Relaxed crystal structures

LiNbO3 (R3c), relaxed in PBE:
{"group": "R3c", "cell": {"a": 5.191, "c": 14.012}, "sites": [["Li", "6a", 0, 0, 0.281], ["Nb", "6a", 0, 0, 0.0001], ["O", "18b", 0.0474, 0.342, 0.0629]]}

Li2WO4 (C2/c), relaxed in PBE:
{"group": "C2/c", "cell": {"a": 10.271, "b": 6.049, "c": 5, "beta": 109.25}, "sites": [["Li", "8f", 0.2452, 0.39, 0.2089], ["W", "4e", 0, 0.1772, 0.25], ["O", "8f", 0.1134, 0.0976, 1.0259], ["O", "8f", 0.1249, 0.3597, 0.4743]]}

Li2WO4 (Cmcm), relaxed in PBE:
{"group": "Cmcm", "cell": {"a": 6.142, "b": 8.709, "c": 6.481}, "sites": [["Li", "4a", 0, 0, 0], ["Li", "4c", 0, 0.6748, 0.25], ["W", "4c", 0, 0.3542, 0.25], ["O", "8g", 0.2287, 0.4826, 0.25], ["O", "8f", 0, 0.2379, 0.0219]]}
